Relaxed structures: P4132 Nb3Al2C(100) on Fm-3m NaI(100)

2 cells of Nb3Al2C(100) on 5 of NaI(100), with [01-1] along [01-3]; the film is strained by +0.8% and +0.8% in the plane and −0.4% along its normal. The learned potential PET-MAD placed the film on the substrate, for up to three pairs of terminations. DFT then relaxed up to 6 Å on each side of the interface, with the rest of the substrate held and the rest of the film rigid, and the same atoms of each slab alone.

The interface (28 Al, 14 C, 30 I, 30 Na and 42 Nb atoms), relaxed in r2SCAN+rVV10:
144
Lattice="4.512 9.0239 0 -9.0239 4.512 0 0 0 43.2" pbc="T T F"
I -9.018 4.511 6.572
I -4.506 4.511 6.572
I 0.006 4.511 6.572
I -4.506 9.023 6.572
I 0.006 9.023 6.572
Na -2.249 2.256 6.745
Na -6.761 6.768 6.745
Na -2.249 6.768 6.745
Na 2.263 6.768 6.745
Na -2.249 11.28 6.745
I -2.253 2.257 9.847
Na -9.012 4.517 9.781
Na -4.5 4.517 9.781
Na 0.012 4.517 9.781
I -6.765 6.769 9.847
I -2.253 6.769 9.847
I 2.259 6.769 9.847
Na -4.5 9.028 9.781
Na 0.012 9.029 9.781
I -2.253 11.281 9.847
I 0 0 13.004
Na -2.256 2.256 13.004
I -4.512 4.512 13.004
I 0 4.512 13.004
Na -6.768 6.768 13.004
Na -2.256 6.768 13.004
Na 2.256 6.768 13.004
I -4.512 9.024 13.004
I 0 9.024 13.004
Na -2.256 11.28 13.004
Na 0 0 16.195
I -2.256 2.256 16.195
Na -4.512 4.512 16.195
Na 0 4.512 16.195
I -6.768 6.768 16.195
I -2.256 6.768 16.195
I 2.256 6.768 16.195
Na -4.512 9.024 16.195
Na 0 9.024 16.195
I -2.256 11.28 16.195
Na -2.257 2.307 19.308
I -4.524 4.578 19.311
Na -6.809 6.749 19.313
I -0.026 9.088 19.342
I 0.039 4.525 19.404
Na -2.201 6.791 19.382
Na 2.248 6.779 19.385
I 4.426 9.031 19.436
Na -2.313 11.376 19.413
I -4.505 9.036 19.54
I -2.522 2.52 22.388
Na -4.364 4.92 22.425
Na -0.246 9.414 22.42
I -6.884 6.526 22.47
I -1.968 6.874 22.581
Na -0.001 4.296 22.705
I 2.078 6.751 22.719
Na -4.299 8.955 22.804
I -2.441 11.647 22.777
Na 3.886 9.244 23.199
Nb -6.775 4.572 25.094
Nb 0.125 6.801 25.067
C -4.113 9.786 25.114
Nb -3.935 3.35 25.375
Al -6.496 7.447 25.429
Al 0.374 9.605 25.374
Nb -6.072 10.27 25.385
C -2.016 3.765 25.802
Nb -2.483 10.806 25.832
Nb -0.036 4.14 26.076
Al -2.339 5.92 26.081
Al -4.683 12.897 26.2
C -5.711 3.516 26.538
C 1.178 5.847 26.62
Nb -4.143 8.431 26.727
Nb -1.932 1.751 26.786
Al -8.049 6.123 27.016
Al -1.255 8.335 26.983
Nb -5.053 5.599 27.118
Nb 1.733 7.876 27.185
Nb -0.089 11.114 27.82
Nb -6.738 8.912 27.851
Al -2.527 4.186 27.98
Al -4.746 10.972 27.982
Nb -7.027 3.712 28.307
Nb -0.211 5.988 28.373
C -5.121 7.445 28.377
C 1.62 9.739 28.379
Al -2.506 9.826 28.727
Al -0.239 3.081 28.775
Nb -2.992 6.875 28.93
Nb 3.738 9.183 28.955
Nb -6.609 6.384 29.578
Nb 0.169 8.658 29.592
Al -4.459 4.367 29.743
Al 2.339 6.629 29.764
Nb -2.658 2.09 30.123
C -7.905 4.678 30.127
C -1.149 6.951 30.141
Nb -4.889 8.83 30.131
Al 1.203 4.373 30.526
Al -1.053 11.141 30.526
Nb -1.705 4.871 30.713
Nb -3.961 11.639 30.713
Nb 0.018 1.693 31.34
Nb -2.238 8.461 31.34
Al -4.261 6.312 31.509
Al 2.507 8.568 31.509
C -1.685 2.999 31.915
Nb -6.577 4.516 31.897
Nb 0.191 6.772 31.897
C -3.941 9.767 31.915
Al -6.52 7.438 32.294
Al 0.248 9.694 32.294
Nb -3.759 3.568 32.477
Nb -6.015 10.336 32.477
Nb -0.179 4.097 33.106
Nb -2.435 10.865 33.106
Al -2.33 6.124 33.294
Al -4.586 12.892 33.294
Nb -1.846 1.652 33.684
C -5.622 3.552 33.658
C 1.146 5.808 33.658
Nb -4.102 8.42 33.684
Al -7.967 6.107 34.065
Al -1.199 8.363 34.065
Nb -5.047 5.639 34.174
Nb 1.721 7.896 34.174
Nb -6.717 8.819 34.867
Nb 0.051 11.075 34.867
Al -2.493 4.204 35.134
Al -4.749 10.972 35.134
Nb -7.003 3.739 35.26
Nb -0.235 5.995 35.26
C -5.069 7.518 35.5
C 1.699 9.774 35.5
Al -0.072 3.071 35.869
Nb -3.112 6.923 35.939
Nb 3.656 9.179 35.939
Al -2.328 9.839 35.869
Nb -6.518 6.328 36.462
Nb 0.25 8.584 36.462
Al -4.632 4.351 36.688
Al 2.136 6.607 36.688

The strained slab of P4132 Nb3Al2C(100) alone (28 Al, 14 C and 42 Nb atoms), relaxed in r2SCAN+rVV10:
84
Lattice="4.512 9.0239 0 -9.0239 4.512 0 0 0 25.6" pbc="T T F"
C -1.851 3.044 7.008
Nb -6.662 4.619 7.049
Nb -0.065 6.801 7.087
Al -6.505 7.458 7.194
Al 0.257 9.696 7.209
Nb -3.793 3.53 7.329
Nb 2.741 5.71 7.33
C -4.326 10.578 7.671
Nb -0.322 4.066 7.82
Nb -2.325 10.946 7.908
Al -4.608 12.731 7.991
Al -2.506 6.156 8.113
C -5.612 3.607 8.517
C 0.972 5.796 8.51
Nb -1.915 1.655 8.6
Nb -4.266 8.565 8.659
Al -8.045 6.125 8.897
Al -1.331 8.421 8.912
Nb -5.09 5.682 9.075
Nb 1.643 7.895 9.071
Nb 2.123 4.396 9.739
Nb -0.014 11.178 9.729
Al -2.538 4.243 9.905
Al -4.837 11 9.882
Nb -7.019 3.766 10.274
Nb -0.315 6.019 10.289
C -5.195 7.538 10.286
C 1.614 9.749 10.294
Al -0.298 3.092 10.642
Al -2.548 9.896 10.661
Nb 3.734 9.164 10.843
Nb -3.081 6.982 10.866
Nb -6.637 6.443 11.502
Nb 0.109 8.687 11.491
Al -4.485 4.414 11.671
Al 2.262 6.664 11.662
Nb -2.684 2.105 12.039
C -7.956 4.734 12.047
Nb -4.966 8.9 12.04
C -1.206 6.992 12.057
Al 1.149 4.414 12.439
Al -1.107 11.182 12.439
Nb -1.758 4.912 12.626
Nb -4.014 11.68 12.626
Nb -0.035 1.734 13.252
Nb -2.291 8.502 13.252
Al -4.314 6.353 13.421
Al 2.454 8.609 13.421
C -1.738 3.04 13.827
Nb -6.63 4.557 13.809
Nb 0.138 6.813 13.809
C -3.994 9.808 13.827
Al -6.573 7.479 14.206
Al 0.195 9.735 14.206
Nb -3.812 3.609 14.389
Nb -6.068 10.377 14.389
Nb -0.232 4.138 15.018
Nb -2.488 10.906 15.018
Al -2.383 6.165 15.206
Al -4.639 12.933 15.206
Nb -1.899 1.693 15.596
C -5.675 3.593 15.571
C 1.093 5.849 15.571
Nb -4.155 8.461 15.596
Al -8.02 6.148 15.977
Al -1.252 8.404 15.977
Nb -5.1 5.68 16.086
Nb 1.668 7.936 16.086
Nb -6.77 8.86 16.779
Nb -0.002 11.116 16.779
Al -2.546 4.245 17.047
Al -4.802 11.013 17.047
Nb -7.057 3.78 17.172
Nb -0.289 6.036 17.172
C -5.122 7.559 17.412
C 1.646 9.815 17.412
Al -0.125 3.111 17.781
Al -2.381 9.88 17.781
Nb -3.165 6.964 17.851
Nb 3.603 9.22 17.851
Nb -6.571 6.369 18.375
Nb 0.197 8.625 18.375
Al -4.686 4.392 18.6
Al 2.082 6.648 18.6

The interface (28 Al, 14 C, 30 I, 30 Na and 42 Nb atoms), relaxed in r2SCAN+rVV10:
144
Lattice="4.512 9.0239 0 -9.0239 4.512 0 0 0 43.2" pbc="T T F"
I -9.018 4.511 6.649
I -4.506 4.511 6.649
I 0.006 4.511 6.649
I -4.506 9.023 6.649
I 0.006 9.023 6.649
Na -2.249 2.256 6.823
Na -6.761 6.768 6.823
Na -2.249 6.768 6.823
Na 2.263 6.768 6.823
Na -2.249 11.28 6.823
I -2.253 2.257 9.925
Na -9.012 4.517 9.859
Na -4.5 4.517 9.859
Na 0.012 4.517 9.859
I -6.765 6.769 9.925
I -2.253 6.769 9.925
I 2.259 6.769 9.925
Na -4.5 9.028 9.859
Na 0.012 9.029 9.859
I -2.253 11.281 9.925
I 0 0 13.082
Na -2.256 2.256 13.082
I -4.512 4.512 13.082
I 0 4.512 13.082
Na -6.768 6.768 13.082
Na -2.256 6.768 13.082
Na 2.256 6.768 13.082
I -4.512 9.024 13.082
I 0 9.024 13.082
Na -2.256 11.28 13.082
Na 0 0 16.273
I -2.256 2.256 16.273
Na -4.512 4.512 16.273
Na 0 4.512 16.273
I -6.768 6.768 16.273
I -2.256 6.768 16.273
I 2.256 6.768 16.273
Na -4.512 9.024 16.273
Na 0 9.024 16.273
I -2.256 11.28 16.273
Na -2.151 2.337 19.395
I 0.016 4.534 19.373
Na -6.833 6.743 19.422
Na -2.2 6.779 19.378
Na 2.2 6.752 19.354
I -4.538 8.989 19.411
I 0.021 9.188 19.449
I 4.462 8.979 19.49
Na -2.319 11.286 19.468
I -4.469 4.458 19.626
I 2.098 6.803 22.4
I -6.789 6.174 22.529
I -2.174 7.117 22.452
Na -5.014 8.696 22.514
Na 0.348 9.258 22.539
Na 4.34 8.71 22.798
I -1.396 2.85 22.872
Na -4.095 4.653 22.989
I -2.891 10.781 23.177
Na -0.112 5.442 23.86
Nb 0.569 1.909 25.101
Nb -1.744 8.618 25.117
Al 0.201 10.736 25.321
Al -6.499 8.559 25.359
C -0.18 7.408 25.628
C -6.929 5.175 25.685
Nb -2.062 3.432 25.781
Nb -4.245 10.215 25.799
Al -4.23 7.344 25.937
Al 2.568 9.605 25.953
Nb -5.038 4.426 26.246
Nb 1.782 6.771 26.159
Nb -3.879 12.96 26.735
Nb -1.666 6.146 26.759
Al 0.473 4.173 26.913
Al -1.76 10.925 26.996
C -3.037 4.5 27.306
C -5.247 11.291 27.278
Nb -6.769 6.441 27.439
Nb 0.001 8.638 27.463
Al -0.621 1.913 27.747
Al -2.88 8.664 27.753
Nb -3.556 2.413 27.981
Nb -5.808 9.229 27.995
Nb -4.088 5.941 28.543
Nb 2.684 8.197 28.523
Al 0.663 6.08 28.724
Al -6.123 3.829 28.761
Nb -1.643 4.3 29.119
C -5.735 7.338 29.14
C 1.032 9.57 29.148
Nb -3.892 11.079 29.126
Al -8.369 4.963 29.494
Al -1.59 7.2 29.498
Nb 1.175 3.387 29.718
Nb -1.081 10.13 29.726
Nb -2.014 1.637 30.358
Nb -4.264 8.406 30.363
Al -4.174 3.67 30.522
Al 2.594 5.926 30.522
C -0.718 3.343 30.904
Nb -5.965 5.971 30.9
Nb 0.803 8.227 30.9
C -2.974 10.111 30.904
Al -3.046 5.923 31.281
Al 3.721 8.179 31.281
Nb -0.134 5.417 31.471
Nb -2.39 12.185 31.471
Nb 0.4 1.832 32.062
Nb -1.856 8.6 32.062
Al -6.587 8.51 32.285
Al 0.181 10.766 32.285
C -6.919 4.993 32.65
C -0.151 7.249 32.65
Nb -2.039 3.53 32.675
Nb -4.295 10.298 32.675
Al -4.343 7.383 33.058
Al 2.425 9.639 33.058
Nb -4.821 4.476 33.257
Nb 1.947 6.732 33.257
Nb -1.682 6.176 33.831
Nb -3.938 12.944 33.831
Al 0.495 4.154 34.024
Al -1.761 10.922 34.024
Nb -6.785 6.352 34.343
Nb -0.017 8.608 34.343
C -3.04 4.516 34.503
C -5.296 11.284 34.503
Al -0.66 1.925 34.831
Al -2.917 8.693 34.831
Nb -3.535 2.394 34.996
Nb -5.791 9.162 34.996
Nb -4.207 6.135 35.627
Nb 2.56 8.391 35.627
Al -6.022 3.738 35.878
Nb -1.569 4.357 35.945
Al 0.746 5.994 35.878
Nb -3.825 11.125 35.945
C -5.887 7.3 36.126
C 0.881 9.556 36.126
Al -8.385 4.904 36.519
Al -1.617 7.16 36.519
Nb 1.27 3.207 36.619
Nb -0.987 9.975 36.619

The strained slab of P4132 Nb3Al2C(100) alone (28 Al, 14 C and 42 Nb atoms), relaxed in r2SCAN+rVV10:
84
Lattice="4.512 9.0239 0 -9.0239 4.512 0 0 0 25.6" pbc="T T F"
Nb 0.571 1.882 7.086
Al -6.543 8.565 7.131
Nb -1.685 8.65 7.086
Al 0.225 10.821 7.131
C -6.966 5.168 7.548
C -0.198 7.424 7.548
Nb -2.023 3.438 7.761
Al -4.197 7.36 7.793
Al 2.571 9.616 7.793
Nb -4.279 10.206 7.761
Nb -5.038 4.469 8.084
Nb 1.73 6.725 8.084
Nb -1.627 6.163 8.664
Nb -3.883 12.931 8.664
Al 0.499 4.175 8.854
Al -1.757 10.943 8.854
C -3.037 4.532 9.181
C -5.293 11.3 9.181
Nb -6.771 6.418 9.355
Nb -0.003 8.674 9.355
Al -0.62 1.903 9.659
Al -2.876 8.671 9.659
Nb -3.559 2.437 9.865
Nb -5.815 9.204 9.865
Nb -4.089 5.949 10.428
Nb 2.679 8.205 10.428
Al -6.114 3.833 10.642
Al 0.654 6.089 10.642
Nb -1.646 4.312 11.022
C -5.732 7.34 11.044
C 1.036 9.596 11.044
Nb -3.902 11.08 11.022
Al -8.362 4.959 11.402
Al -1.594 7.215 11.402
Nb 1.176 3.382 11.622
Nb -1.08 10.15 11.622
Nb -2.007 1.647 12.26
Nb -4.263 8.415 12.26
Al -4.172 3.682 12.419
Al 2.596 5.938 12.419
C -0.716 3.354 12.801
Nb -5.963 5.982 12.797
Nb 0.805 8.238 12.797
C -2.972 10.122 12.801
Al -3.045 5.934 13.178
Al 3.723 8.19 13.178
Nb -0.132 5.428 13.368
Nb -2.388 12.196 13.368
Nb 0.401 1.843 13.96
Nb -1.855 8.611 13.96
Al -6.585 8.521 14.182
Al 0.183 10.777 14.182
C -6.917 5.005 14.547
C -0.149 7.261 14.547
Nb -2.037 3.541 14.572
Nb -4.293 10.309 14.572
Al -4.341 7.394 14.955
Al 2.427 9.65 14.955
Nb -4.819 4.488 15.154
Nb 1.949 6.744 15.154
Nb -1.68 6.188 15.728
Nb -3.936 12.956 15.728
Al 0.496 4.166 15.922
Al -1.76 10.934 15.922
Nb -6.783 6.363 16.24
Nb -0.015 8.619 16.24
C -3.038 4.528 16.401
C -5.294 11.296 16.401
Al -0.659 1.937 16.728
Al -2.915 8.704 16.728
Nb -3.533 2.406 16.894
Nb -5.789 9.174 16.894
Nb -4.206 6.146 17.524
Nb 2.562 8.402 17.524
Al -6.02 3.75 17.775
Nb -1.567 4.368 17.842
Al 0.748 6.006 17.775
Nb -3.824 11.136 17.842
C -5.885 7.311 18.023
C 0.883 9.567 18.023
Al -8.383 4.915 18.416
Al -1.615 7.171 18.416
Nb 1.271 3.219 18.516
Nb -0.985 9.987 18.516

The interface (28 Al, 14 C, 30 I, 30 Na and 42 Nb atoms), relaxed in r2SCAN+rVV10:
144
Lattice="4.512 9.0239 0 -9.0239 4.512 0 0 0 43.2" pbc="T T F"
I -9.018 4.511 6.695
I -4.506 4.511 6.695
I 0.006 4.511 6.695
I -4.506 9.023 6.695
I 0.006 9.023 6.695
Na -2.249 2.256 6.869
Na -6.761 6.768 6.869
Na -2.249 6.768 6.869
Na 2.263 6.768 6.869
Na -2.249 11.28 6.869
Na -9.012 4.517 9.905
Na -4.5 4.517 9.905
Na 0.012 4.517 9.905
Na -4.5 9.028 9.905
Na 0.012 9.029 9.905
I -2.253 2.257 9.971
I -6.765 6.769 9.971
I -2.253 6.769 9.971
I 2.259 6.769 9.971
I -2.253 11.281 9.971
I 0 0 13.128
Na -2.256 2.256 13.128
I -4.512 4.512 13.128
I 0 4.512 13.128
Na -6.768 6.768 13.128
Na -2.256 6.768 13.128
Na 2.256 6.768 13.128
I -4.512 9.024 13.128
I 0 9.024 13.128
Na -2.256 11.28 13.128
Na 0 0 16.319
I -2.256 2.256 16.319
Na -4.512 4.512 16.319
Na 0 4.512 16.319
I -6.768 6.768 16.319
I -2.256 6.768 16.319
I 2.256 6.768 16.319
Na -4.512 9.024 16.319
Na 0 9.024 16.319
I -2.256 11.28 16.319
Na -2.258 6.741 19.332
Na -6.836 6.748 19.426
Na 2.268 6.797 19.432
I -4.555 9.009 19.383
Na -2.296 2.252 19.541
I 0.005 4.471 19.503
Na -2.252 11.258 19.497
I -4.63 4.538 19.564
I 0.035 9.019 19.564
I -9.012 4.52 19.688
I -2.39 6.815 22.297
Na -4.306 9.084 22.402
Na -0.173 4.92 22.645
I 2.447 6.566 22.564
I -2.526 2.837 22.758
I -1.98 11.062 22.828
Na -4.896 5.031 23.023
Na 0.004 8.592 23.067
I -7.568 7.027 23.432
Na -4.341 12.929 23.623
Al -4.329 7.469 25.097
Nb -4.183 2.544 25.206
Nb -6.314 9.324 25.182
Al 2.255 9.554 25.192
Nb -0.733 3.152 25.701
Nb -2.855 10.015 25.741
Al 0.058 6.092 25.862
Al -6.678 3.863 25.979
C -2.661 3.771 26.238
C -4.861 10.574 26.157
Nb -6.838 6.784 26.378
Nb -0.083 9.062 26.481
Al -0.083 0.469 26.641
Al -2.285 7.259 26.635
Nb -4.287 5.079 26.797
Nb 2.473 7.265 26.86
Nb -4.913 8.723 27.542
Nb -2.631 1.93 27.556
Al 1.221 4.64 27.615
Al -1.042 11.405 27.687
Nb -1.675 4.694 28.014
C -5.45 6.633 27.995
C 1.324 8.845 28.044
Nb -3.924 11.477 28.006
Al 0.084 2.414 28.417
Al -2.189 9.169 28.438
Nb -6.759 4.912 28.609
Nb 0.01 7.12 28.602
Nb -3.608 6.606 29.229
Nb 3.169 8.87 29.24
Al -4.111 3.722 29.428
Al 2.655 5.962 29.418
C -1.543 6.053 29.78
Nb -6.432 7.57 29.808
Nb 0.338 9.819 29.81
C -3.783 12.826 29.782
Al -1.849 2.595 30.21
Al -4.114 9.36 30.21
Nb 0.17 4.737 30.377
Nb -2.084 11.509 30.387
Nb -8.332 5.665 31.007
Nb -1.564 7.921 31.007
Al -5.418 5.165 31.197
Al 1.35 7.421 31.197
C 1.27 3.221 31.579
Nb -2.503 5.112 31.576
C -0.986 9.989 31.579
Nb -4.759 11.88 31.576
Al -4.292 7.413 31.936
Al 2.476 9.669 31.936
Nb -4.188 2.668 32.133
Nb -6.443 9.436 32.133
Nb -0.601 3.176 32.782
Nb -2.857 9.944 32.782
Al -6.858 3.856 32.941
Al -0.09 6.112 32.941
C -2.685 3.761 33.318
Nb -6.822 6.76 33.308
Nb -0.054 9.016 33.308
C -4.941 10.529 33.318
Al -0.089 0.482 33.743
Al -2.345 7.25 33.743
Nb -4.391 5.076 33.858
Nb 2.377 7.332 33.858
Nb -2.669 1.911 34.534
Nb -4.925 8.679 34.534
Al 1.146 4.659 34.724
Al -1.11 11.427 34.724
Nb -1.768 4.778 34.984
C -5.476 6.616 35.013
C 1.292 8.872 35.013
Nb -4.024 11.546 34.984
Al 0.014 2.262 35.646
Al -2.242 9.03 35.646
Nb -6.649 4.95 35.738
Nb 0.119 7.206 35.738
C -8.652 4.55 35.904
C -1.885 6.806 35.904
Nb -3.835 6.431 36.333
Nb 2.933 8.687 36.333
Al -4 3.687 36.437
Al 2.768 5.943 36.437
Nb -6.507 7.604 36.569
Nb 0.261 9.86 36.569

The strained slab of P4132 Nb3Al2C(100) alone (28 Al, 14 C and 42 Nb atoms), relaxed in r2SCAN+rVV10:
84
Lattice="4.512 9.0239 0 -9.0239 4.512 0 0 0 25.6" pbc="T T F"
Al -4.416 7.442 6.989
Al 2.352 9.699 6.989
Nb -4.07 2.541 7.265
Nb -6.326 9.309 7.265
Nb -0.677 3.18 7.766
Al -6.659 3.809 7.843
Al 0.109 6.065 7.843
Nb -2.933 9.948 7.766
C -2.617 3.794 8.195
C -4.873 10.562 8.195
Nb -6.809 6.784 8.424
Nb -0.041 9.04 8.424
Al -0.055 0.464 8.582
Al -2.311 7.232 8.582
Nb -4.282 5.068 8.836
Nb 2.486 7.324 8.836
Nb -2.636 1.932 9.556
Al 1.23 4.637 9.648
Nb -4.892 8.7 9.556
Al -1.026 11.405 9.648
Nb -1.661 4.702 10.014
C -5.432 6.617 10.02
C 1.336 8.873 10.02
Nb -3.917 11.47 10.014
Al 0.097 2.388 10.42
Al -2.159 9.156 10.42
Nb -6.742 4.881 10.592
Nb 0.026 7.137 10.592
Nb -3.588 6.598 11.241
Nb 3.18 8.854 11.241
Al -4.098 3.713 11.42
Al 2.67 5.969 11.42
C -1.514 6.056 11.784
Nb -6.416 7.556 11.812
Nb 0.352 9.812 11.812
C -3.77 12.824 11.784
Al -1.839 2.591 12.212
Al -4.095 9.359 12.212
Nb 0.189 4.742 12.379
Nb -2.067 11.51 12.379
Nb -8.318 5.663 13.007
Nb -1.55 7.919 13.007
Al -5.403 5.163 13.197
Al 1.365 7.419 13.197
C 1.285 3.22 13.579
Nb -2.489 5.111 13.576
C -0.971 9.988 13.579
Nb -4.745 11.879 13.576
Al -4.277 7.412 13.936
Al 2.491 9.668 13.936
Nb -4.173 2.666 14.132
Nb -6.429 9.434 14.132
Nb -0.587 3.175 14.782
Nb -2.843 9.943 14.782
Al -6.843 3.855 14.941
Al -0.075 6.11 14.941
C -2.671 3.76 15.318
Nb -6.807 6.758 15.307
Nb -0.039 9.014 15.307
C -4.927 10.528 15.318
Al -0.074 0.481 15.743
Al -2.33 7.249 15.743
Nb -4.376 5.075 15.858
Nb 2.392 7.331 15.858
Nb -2.654 1.909 16.534
Nb -4.91 8.678 16.534
Al 1.16 4.658 16.724
Al -1.096 11.425 16.724
Nb -1.754 4.777 16.984
C -5.461 6.614 17.013
C 1.307 8.871 17.013
Nb -4.01 11.545 16.984
Al 0.028 2.261 17.646
Al -2.228 9.029 17.646
Nb -6.634 4.949 17.738
Nb 0.134 7.205 17.738
C -8.638 4.548 17.904
C -1.87 6.804 17.904
Nb -3.82 6.43 18.333
Nb 2.948 8.686 18.333
Al -3.985 3.686 18.436
Al 2.783 5.942 18.436
Nb -6.493 7.602 18.569
Nb 0.275 9.858 18.569
